Relaxed structures from a DFT study of amorphous WC; melt-quenched

They can include metastable forms, forms that only their symmetry keeps from distorting, and reference structures, such as a clean host or a free molecule. Many lattices were held, and may come from another functional. Learned potentials proposed many of the starting structures, and made any amorphous part.

A cell of the glass (70 C and 70 W atoms), relaxed in PBEsol with its volume free:
140
Lattice="11.6902 0 0 0 11.6902 0 0 0 11.6902" pbc="T T T"
W 6.724 9.161 0.12
C 7.534 4.689 0.212
C 4.347 6.869 0.244
C 5.983 2.266 0.466
W 7.032 0.345 0.643
W 9.99 1.086 0.647
W 5.238 5.204 0.667
C 1.595 5.277 0.821
C 1.398 6.67 0.869
C 6.752 7.147 0.924
C 2.955 11.646 0.94
W 1.041 0.878 1.003
W 11.64 3.52 1.131
C 11.164 10.993 1.103
W 7.942 2.89 1.172
W 2.884 3.685 1.18
W 10.538 7.959 1.326
C 10.66 5.362 1.542
W 1.936 9.854 1.489
C 0.98 7.845 1.622
W 4.733 10.822 1.609
C 9.522 6.178 1.835
C 3.787 8.901 1.831
W 9.035 10.251 1.769
C 6.866 10.229 1.884
C 9.996 2.585 2.009
W 7.51 5.581 2.172
C 1.558 2.538 2.272
W 5.216 1.974 2.385
C 4.377 4.225 2.481
C 7.246 1.537 2.711
W 6.773 8.254 2.738
C 5.649 4.773 2.845
W 2.643 0.285 3.131
C 10.331 9.202 3.104
W 11.443 11.106 3.121
W 9.827 4.215 3.291
W 9.17 1.336 3.433
W 6.746 11.421 3.491
W 9.059 7.558 3.638
W 0.684 8.525 3.636
C 1.648 10.283 3.629
W 0.32 1.945 3.783
W 3.041 3.144 3.755
W 3.597 9.302 3.779
C 4.597 11.293 3.83
W 7.081 3.375 3.898
C 2.569 7.502 4.17
C 5.442 7.995 4.231
C 5.087 2.695 4.411
C 2.783 6.202 4.449
C 2.367 4.907 4.549
W 6.265 5.992 4.549
W 9.101 10.367 4.631
C 10.113 5.911 4.672
C 2.042 1.293 4.761
C 10.238 2.507 4.789
C 11.368 6.384 5.15
W 4.049 1.211 5.344
C 7.228 10.561 5.339
C 0.145 7.637 5.486
C 9.224 8.442 5.523
W 8.389 5.164 5.633
W 7.106 8.437 5.632
W 11.261 4.38 5.658
C 1.73 4.441 5.764
W 4.223 7.279 5.755
W 5.306 10.706 5.823
C 7.713 3.178 5.906
C 11.082 2.15 5.952
C 4.956 5.428 6.148
W 5.592 3.543 6.232
W 1.918 8.648 6.159
C 3.882 9.319 6.302
W 11.044 9.445 6.279
W 8.992 1.491 6.38
W 1.635 2.368 6.372
C 9.803 11.165 6.519
C 1.189 10.527 6.82
C 1.921 5.215 6.99
C 2.461 6.592 7.008
C 3.868 2.582 7.127
W 11.51 0.328 7.324
C 3.227 1.14 7.271
W 9.063 7.506 7.346
W 7.78 10.999 7.343
W 6.413 6.215 7.541
W 0.338 6.81 7.547
C 8.508 5.553 7.726
W 3.195 10.758 7.707
W 5.471 1.143 7.835
C 7.268 8.319 7.786
W 10.68 3.013 7.917
C 10.951 5.033 7.876
W 5.256 8.731 7.939
W 7.883 3.492 7.964
W 3.847 4.996 8.012
C 5.543 10.817 7.968
C 7.564 1.314 8.126
C 10.678 8.566 8.051
C 0.864 2.26 8.318
C 5.906 4.304 8.452
C 9.624 5.087 8.63
W 0.587 9.709 8.727
C 4.741 6.709 8.837
W 2.804 7.586 8.817
W 1.162 4.458 8.974
W 2.815 2.192 9.051
C 11.18 11.475 9.249
W 9.312 1.038 9.316
C 3.788 9.475 9.366
C 0.961 6.606 9.612
W 8.132 8.906 9.609
C 4.771 1.322 9.719
C 6.518 4.024 9.719
C 8.428 10.888 9.678
C 3.457 4.03 9.831
C 2.378 9.378 9.848
W 10.506 7.729 9.875
C 9.69 5.671 9.98
W 5.157 10.948 10.078
W 0.2 1.803 10.23
W 6.686 2.014 10.172
W 5.991 7.045 10.443
C 7.231 10.819 10.543
W 9.53 3.532 10.589
C 11.602 3.759 10.679
C 6.732 5.08 10.743
W 2.167 11.256 10.683
W 2.836 5.871 10.902
W 10.591 10.362 10.903
C 2.103 1.789 10.998
C 8.453 1.623 11.149
C 4.026 4.012 11.143
W 1.134 8.232 11.11
W 11.515 5.706 11.265
W 8.568 6.607 11.465
W 3.866 8.76 11.475
W 4.035 1.473 11.603
C 9.158 8.832 11.659

A cell of the glass (70 C and 70 W atoms), relaxed in PBEsol with its volume free:
140
Lattice="11.6009 0 0 0 11.6009 0 0 0 11.6009" pbc="T T T"
W 2.833 1.623 0.064
W 11.341 6.646 0.128
W 9.986 1.642 0.243
W 7.042 1.789 0.208
C 6.277 5.08 0.409
W 4.81 3.63 0.497
W 2.649 5.583 0.521
W 8.041 6.192 0.512
W 2.514 10.453 0.537
C 10.408 3.732 0.644
W 6.924 9.445 0.773
C 4.528 9.462 0.825
C 8.425 0.408 0.857
C 4.881 1.605 0.864
C 1.476 7.26 1.12
C 6.397 7.453 1.223
C 0.39 10.152 1.196
C 1.358 2.348 1.291
C 8.831 8.509 1.345
W 9.606 10.493 1.543
W 8.637 3.742 1.642
W 0.679 0.527 1.876
W 5.167 5.948 1.991
W 3.264 7.936 1.959
C 5.041 0.844 2.066
C 9.134 5.844 2.243
C 10.495 6.313 2.206
W 2.479 3.704 2.274
W 7.025 0.108 2.416
C 11.381 9.594 2.359
C 7.395 2.231 2.504
W 11.304 3.154 2.473
C 5.404 3.845 2.569
C 2.586 11.48 2.565
W 4.526 10.47 2.667
W 0.903 6.248 2.855
W 7.781 7.616 2.906
C 6.569 9.579 2.931
C 6.78 3.46 2.965
C 3.172 5.996 2.968
C 4.255 3.213 3.288
W 1.657 9.703 3.256
W 9.275 1.411 3.408
W 10.53 8.178 3.528
C 8.696 10.846 3.49
C 11.487 1.422 3.567
W 3.709 1.247 3.711
C 9.572 3.502 3.701
C 1.03 4.332 3.713
C 6.34 6.249 3.937
C 7.695 9.774 3.885
C 3.587 8.884 3.991
W 8.179 4.973 4.076
W 10.876 11.016 4.092
C 0.812 7.786 4.319
C 5.359 0.134 4.515
W 5.607 4.283 4.643
W 4.43 7.053 4.554
W 2.943 4.757 4.695
C 9.144 6.696 4.711
C 6.467 7.481 4.817
W 1.21 2.542 4.87
W 10.862 4.952 4.904
W 5.648 9.53 4.915
C 1.418 10.718 4.999
C 10.171 9.351 5.175
C 1.056 0.387 5.274
W 7.541 0.025 5.353
C 9.642 0.674 5.547
C 3.206 2.435 5.471
W 8.316 8.388 5.568
W 8.966 2.717 5.698
C 11.009 3.133 5.812
W 2.221 8.57 5.75
C 7.364 4.253 5.852
W 5.076 1.484 6.121
C 4.138 3.436 6.064
C 3.114 6.609 6.059
W 11.186 7.81 6.248
C 7.188 1.638 6.52
W 1.369 5.673 6.705
C 6.607 10.167 6.735
W 11.394 1.393 6.822
W 8.635 5.691 6.786
W 10.152 10.562 6.825
C 10.719 5.883 6.876
W 5.946 7.749 6.993
W 4.259 5.122 7.351
C 7.989 7.519 7.447
W 2.587 2.342 7.57
W 6.857 3.342 7.629
C 2.679 9.487 7.572
W 4.643 9.998 7.685
C 0.335 11.145 7.71
C 4.429 0.605 7.831
W 10.973 3.979 7.759
C 10.249 8.825 7.934
C 1.334 0.508 8.003
C 2.312 4.39 8.027
C 0.984 7.247 8.016
W 6.749 0.303 8.05
C 8.964 3.881 8.17
C 8.772 11.382 8.249
W 3.15 7.473 8.3
W 8.05 9.435 8.285
C 5.358 6.707 8.547
W 0.79 9.257 8.51
W 9.285 1.748 8.738
C 7.991 4.825 8.716
W 10.559 7.086 8.932
C 5.263 4.063 9.024
W 2.925 11.583 9.265
W 5.035 1.976 9.433
W 7.597 6.801 9.368
W 0.411 1.705 9.526
W 1.122 5.614 9.492
C 0.138 3.773 9.602
C 2.733 1.993 9.66
C 4.698 10.436 9.652
W 3.204 3.989 9.855
W 5.45 8.585 9.904
C 10.407 0.523 10.091
C 6.483 0.612 10.133
C 2.966 6.297 10.142
C 1.807 10.103 10.183
W 4.988 5.875 10.349
C 7.455 9.342 10.271
W 6.994 4.031 10.424
W 9.81 4.381 10.362
C 11.391 8.416 10.447
W 8.418 11.293 10.4
C 8.553 2.594 10.506
C 9.407 6.466 10.563
W 1.946 8.077 10.853
W 11.47 10.534 10.88
W 9.322 8.603 10.985
C 6.234 7.322 11.395
W 0.694 3.749 11.531
C 3.854 8.619 11.531
W 5.128 11.37 11.481

A cell of the glass (70 C and 70 W atoms), relaxed in PBEsol with its volume free:
140
Lattice="11.6363 0 0 0 11.6363 0 0 0 11.6363" pbc="T T T"
W 10.413 7.15 0.031
W 7.309 10.421 0.139
C 9.465 5.119 0.247
C 0.817 6.691 0.322
C 4.554 7.838 0.281
C 10.305 2.568 0.36
W 11.534 4.419 0.376
C 7.339 8.412 0.618
C 10.661 9.172 0.567
W 7.663 3.908 0.675
C 8.988 11.535 0.92
W 3.228 2.45 0.951
W 2.46 5.322 1.028
W 2.244 11.331 1.008
C 4.253 4.247 1.224
W 8.039 6.5 1.251
C 6.08 2.122 1.439
C 1.411 3.337 1.377
W 5.308 6.035 1.427
W 5.2 0.272 1.489
C 0.487 0.589 1.499
C 9.35 2.697 1.472
C 4.887 8.235 1.544
W 0.895 8.58 1.498
C 10.725 9.561 1.958
W 7.894 1.253 2.167
C 6.866 10.896 2.231
C 3.385 0.897 2.365
C 6.606 3.067 2.397
W 11.162 2.181 2.491
W 9.748 4.683 2.502
W 6.628 8.734 2.609
W 8.979 10.464 2.674
W 9.993 7.713 2.86
C 11.204 6.023 3.006
W 3.499 7.603 2.967
C 2.377 5.822 3.07
C 7.932 7.153 3.125
W 0.397 11.056 3.129
W 4.615 3.832 3.211
W 0.863 4.391 3.181
C 1.811 9.143 3.316
C 10.175 0.385 3.462
C 4.877 5.851 3.497
W 3.339 10.696 3.467
W 7.024 5.189 3.595
C 6.387 3.051 3.847
C 9.538 1.545 3.942
W 1.014 7.232 3.872
C 4.994 9.212 3.884
W 2.515 1.827 4.068
W 6.206 11.083 4.226
C 8.854 4.358 4.312
C 9.266 9.153 4.33
C 0.641 2.608 4.371
C 7.903 9.673 4.582
C 1.802 11.602 4.735
W 7.91 2.171 4.992
C 3.719 3.392 4.951
W 3.182 5.479 5.041
W 10.383 5.852 4.977
W 5.249 7.218 5.003
W 8.01 7.489 5.093
C 4.446 11.612 5.137
W 10.47 3.209 5.202
C 11.472 10.217 5.246
W 5.206 1.917 5.317
C 2.953 7.67 5.251
W 9.635 11.107 5.36
W 1.727 9.48 5.454
C 6.75 5.908 5.658
W 10.6 8.404 5.707
W 4.402 9.556 5.855
C 6.999 0.543 5.954
W 0.654 1.368 6.188
W 8.182 4.646 6.337
W 1.122 6.642 6.387
W 3.069 0.227 6.63
C 9.143 2.608 6.644
C 4.805 5.915 6.64
W 7.177 9.948 6.603
W 2.887 3.012 6.739
C 6.478 3.197 6.719
C 1.995 4.84 6.656
C 10.48 4.752 6.804
C 10.518 0.64 6.947
C 8.742 8.421 7.001
C 9.395 9.724 7.02
C 9.724 5.873 7.169
C 7.064 0.541 7.423
W 11.506 10.395 7.408
W 5.178 7.689 7.719
C 5.431 9.83 7.667
W 0.497 4.034 7.845
C 1.96 10.309 7.771
W 5.216 1.957 7.997
C 1.483 1.933 8.084
W 6.028 4.842 8.088
W 7.918 2.515 8.221
W 3.294 5.533 8.245
W 10.463 7.646 8.231
W 8.926 11.442 8.156
C 4.182 3.683 8.313
C 0.298 6.256 8.274
C 4.215 0.242 8.435
W 1.638 8.175 8.393
C 6.757 6.898 8.644
C 8.165 4.521 8.663
W 11.091 1.43 8.803
W 3.691 9.849 8.795
C 3.621 7.626 9.097
W 7.732 8.814 9.115
W 6.203 11.184 9.15
C 0.032 9.153 9.183
C 1.62 1.222 9.395
W 2.498 3.181 9.732
W 1.137 10.837 9.833
C 8.253 10.733 9.943
C 0.312 3.626 10.027
W 8.058 6.093 9.971
C 9.321 7.733 10.001
W 1.068 5.699 10.055
W 9.697 3.672 10.157
W 5.347 6.978 10.304
W 10.136 9.71 10.34
W 3.704 0.461 10.448
C 7.974 2.666 10.484
C 3.014 5.345 10.454
C 11.034 0.106 10.561
C 4.219 2.437 10.668
W 9.139 0.885 10.842
C 2.936 10.131 10.822
W 4.774 4.4 10.873
W 6.201 1.88 10.957
C 6.813 8.379 10.966
W 2.617 7.668 11.086
C 5.583 11.44 11.16
W 0.579 1.69 11.385
C 6.607 5.571 11.371
C 1.841 9.56 11.56
